Relaxed crystal structures

SrCaSn2O6 (P4/mmm), relaxed in r2SCAN:
{"group": "P4/mmm", "cell": {"a": 4.04, "c": 8.077}, "sites": [["Ca", "1a", 0, 0, 0], ["Sr", "1b", 0, 0, 0.5], ["Sn", "2h", 0.5, 0.5, 0.2481], ["O", "1c", 0.5, 0.5, 0], ["O", "1d", 0.5, 0.5, 0.5], ["O", "4i", 0, 0.5, 0.2458]]}

CaMgSn2O6 (P4/mmm), relaxed in r2SCAN:
{"group": "P4/mmm", "cell": {"a": 4.001, "c": 7.995}, "sites": [["Ca", "1a", 0, 0, 0], ["Mg", "1b", 0, 0, 0.5], ["Sn", "2h", 0.5, 0.5, 0.2518], ["O", "1c", 0.5, 0.5, 0], ["O", "1d", 0.5, 0.5, 0.5], ["O", "4i", 0, 0.5, 0.2535]]}

BaCaSn2O6 (P4/mmm), relaxed in r2SCAN:
{"group": "P4/mmm", "cell": {"a": 4.076, "c": 8.142}, "sites": [["Ba", "1a", 0, 0, 0], ["Ca", "1b", 0, 0, 0.5], ["Sn", "2h", 0.5, 0.5, 0.2549], ["O", "1c", 0.5, 0.5, 0], ["O", "1d", 0.5, 0.5, 0.5], ["O", "4i", 0, 0.5, 0.2612]]}

BaMgSn2O6 (P4/mmm), relaxed in r2SCAN:
{"group": "P4/mmm", "cell": {"a": 4.06, "c": 8.087}, "sites": [["Ba", "1a", 0, 0, 0], ["Mg", "1b", 0, 0, 0.5], ["Sn", "2h", 0.5, 0.5, 0.2568], ["O", "1c", 0.5, 0.5, 0], ["O", "1d", 0.5, 0.5, 0.5], ["O", "4i", 0, 0.5, 0.2651]]}

MgSnO3 (Pm-3m), relaxed in r2SCAN:
{"group": "Pm-3m", "cell": {"a": 3.98}, "sites": [["Mg", "1a", 0, 0, 0], ["Sn", "1b", 0.5, 0.5, 0.5], ["O", "3c", 0, 0.5, 0.5]]}

MgSnO3 (R3c), relaxed in PBEsol:
{"group": "R3c", "cell": {"a": 5.255, "c": 14.04}, "sites": [["Mg", "6a", 0, 0, 0.2859], ["Sn", "6a", 0, 0, -0.0044], ["O", "18b", 0.0357, 0.3649, 0.0596]]}
